Relaxed structures: P63/mmc MnAs(10-10) on Fm-3m Co(100)

3 cells of MnAs(10-10) on 10 of Co(100), with [0001] along [01-3]; the film is strained by −1.2% and −2.6% in the plane and +2.1% along its normal. The learned potential PET-MAD placed the film on the substrate, for up to three pairs of terminations. DFT then relaxed up to 6 Å on each side of the interface, with the rest of the substrate held and the rest of the film rigid, and the same atoms of each slab alone.

The interface (24 As, 70 Co and 24 Mn atoms), relaxed in r2SCAN+rVV10:
118
Lattice="2.4765 4.953 0 -9.9059 4.953 0 0 0 38.4" pbc="T T F"
Co 0 0 6.989
Co -4.953 2.477 6.989
Co -2.477 2.477 6.989
Co 0 2.477 6.989
Co -7.429 4.953 6.989
Co -4.953 4.953 6.989
Co -2.477 4.953 6.989
Co 0 4.953 6.989
Co -7.429 7.429 6.989
Co -4.953 7.429 6.989
Co -1.238 1.238 8.74
Co -6.191 3.715 8.74
Co -3.715 3.715 8.74
Co -1.238 3.715 8.74
Co 1.238 3.715 8.74
Co -8.668 6.191 8.74
Co -6.191 6.191 8.74
Co -3.715 6.191 8.74
Co -1.238 6.191 8.74
Co -6.191 8.668 8.74
Co 0 0 10.492
Co -4.953 2.477 10.492
Co -2.477 2.477 10.492
Co 0 2.477 10.492
Co -7.429 4.953 10.492
Co -4.953 4.953 10.492
Co -2.477 4.953 10.492
Co 0 4.953 10.492
Co -7.429 7.429 10.492
Co -4.953 7.429 10.492
Co -1.238 1.238 12.243
Co -6.191 3.715 12.243
Co -3.715 3.715 12.243
Co -1.238 3.715 12.243
Co 1.238 3.715 12.243
Co -8.668 6.191 12.243
Co -6.191 6.191 12.243
Co -3.715 6.191 12.243
Co -1.238 6.191 12.243
Co -6.191 8.668 12.243
Co -2.509 2.483 13.963
Co 0.005 2.478 13.957
Co -7.415 4.949 13.999
Co -9.894 4.954 13.974
Co -4.954 4.952 14.017
Co -2.494 4.955 13.992
Co -0.006 4.951 13.968
Co -7.395 7.421 13.972
Co -4.936 7.424 14.022
Co -2.494 7.437 14.018
Co -1.25 1.279 15.63
Co 1.256 3.68 15.641
Co -1.268 3.696 15.69
Co -8.636 6.214 15.708
Co -1.252 6.174 15.705
Co -6.177 8.684 15.725
Co -6.185 3.744 15.819
Co -3.702 3.701 15.779
Co -6.201 6.198 15.783
Co -3.719 6.151 15.819
Co 0.042 4.848 17.245
Co -0.076 0.126 17.263
Co -5.012 7.439 17.439
Co -2.403 7.376 17.429
Co -2.405 2.417 17.467
Co 0.012 2.493 17.479
Co -7.474 7.512 17.486
Co -2.46 4.84 17.63
Co -4.95 4.937 17.582
Co -7.439 5.071 17.601
As -0.64 5.821 19.138
As -6.716 9.125 19.133
As -3.688 7.569 19.312
Mn -0.689 1.404 19.709
Mn 0.753 3.671 19.672
Mn -3.743 3.164 19.783
Mn -6.022 6.932 19.945
Mn -2.735 5.534 20.218
Mn -7.138 4.583 20.269
As -1.552 3.443 21.023
As -8.288 6.644 21.042
As -4.911 5.007 21.155
As 1.27 5.033 22.033
As -1.976 6.793 22.2
As -5.378 8.236 22.236
Mn -2.18 2.143 23.215
Mn -0.983 4.646 23.222
Mn -8.862 5.427 23.231
Mn -7.658 7.928 23.221
Mn -5.568 3.802 23.299
Mn -4.252 6.257 23.29
As 0.037 2.557 24.332
As -3.265 4.208 24.332
As -6.567 5.859 24.332
As -0.376 5.859 25.433
As -3.678 7.51 25.433
As -6.98 9.161 25.433
Mn -0.582 1.319 26.535
Mn -3.884 2.97 26.535
Mn 0.656 3.796 26.535
Mn -7.186 4.621 26.535
Mn -2.646 5.447 26.535
Mn -5.948 7.098 26.535
As -1.614 3.383 27.635
As -4.916 5.034 27.635
As -8.218 6.685 27.635
As 1.275 5.034 28.736
As -2.027 6.685 28.736
As -5.329 8.336 28.736
Mn -2.233 2.145 29.837
Mn -5.535 3.796 29.837
Mn -0.995 4.621 29.837
Mn -8.837 5.447 29.837
Mn -4.297 6.272 29.837
Mn -7.599 7.923 29.837
As 0.037 2.557 30.938
As -3.265 4.208 30.938
As -6.567 5.859 30.938

The strained slab of P63/mmc MnAs(10-10) alone (24 As and 24 Mn atoms), relaxed in r2SCAN+rVV10:
48
Lattice="2.4765 4.953 0 -9.9059 4.953 0 0 0 25.6" pbc="T T F"
As -0.346 5.834 6.79
As -3.648 7.485 6.79
As -6.949 9.136 6.79
Mn -0.574 1.251 7.914
Mn -3.876 2.902 7.914
Mn 0.708 3.813 7.914
Mn -7.177 4.553 7.914
Mn -2.594 5.464 7.914
Mn -5.896 7.115 7.914
As -1.584 3.358 8.912
As -4.886 5.009 8.912
As -8.188 6.66 8.912
As 1.305 5.009 10.109
As -1.997 6.66 10.109
As -5.299 8.31 10.109
Mn -2.201 2.123 11.149
Mn -5.503 3.774 11.149
Mn -0.967 4.592 11.149
Mn -8.805 5.425 11.149
Mn -4.269 6.243 11.149
Mn -7.571 7.894 11.149
As 0.067 2.532 12.249
As -3.235 4.183 12.249
As -6.537 5.834 12.249
As -0.346 5.834 13.351
As -3.648 7.485 13.351
As -6.95 9.136 13.351
Mn -0.552 1.294 14.451
Mn -3.854 2.945 14.451
Mn 0.686 3.77 14.451
Mn -7.156 4.596 14.451
Mn -2.616 5.421 14.451
Mn -5.918 7.072 14.451
As -1.584 3.358 15.553
As -4.886 5.009 15.553
As -8.188 6.66 15.553
As 1.305 5.009 16.654
As -1.997 6.66 16.654
As -5.299 8.311 16.654
Mn -2.203 2.119 17.755
Mn -5.505 3.77 17.755
Mn -0.965 4.596 17.755
Mn -8.807 5.421 17.755
Mn -4.267 6.247 17.755
Mn -7.569 7.898 17.755
As 0.067 2.532 18.856
As -3.235 4.183 18.856
As -6.537 5.834 18.856
